Relaxed structures: Fm-3m GeTe(100) on Fm-3m CaS(100)

1 cell of GeTe(100) on 1 of CaS(100), with [01-1] along [011]; the film is strained by −4.4% and −4.4% in the plane and −0.3% along its normal. The learned potential PET-MAD placed the film on the substrate, for up to three pairs of terminations. DFT then relaxed up to 6 Å on each side of the interface, with the rest of the substrate held and the rest of the film rigid, and the same atoms of each slab alone.

The strained slab of Fm-3m GeTe(100) alone (8 Ge and 8 Te atoms), relaxed in r2SCAN+rVV10:
16
Lattice="4.0193 0 0 0 4.0193 0 0 0 34.56" pbc="T T F"
Te 4.009 4.005 6.734
Ge 1.99 2.002 7.121
Ge 0.003 4.011 9.645
Te 2.028 1.998 9.884
Ge 2.017 2.001 12.834
Te 0.007 4.01 12.834
Te 2.017 2.001 15.798
Ge 0.007 4.01 15.798
Ge 2.017 2.001 18.762
Te 0.007 4.01 18.762
Te 2.017 2.001 21.726
Ge 0.007 4.01 21.726
Te 0.022 3.986 24.701
Ge 1.998 2.016 24.861
Ge 3.992 0.059 27.479
Te 2.045 1.956 27.743
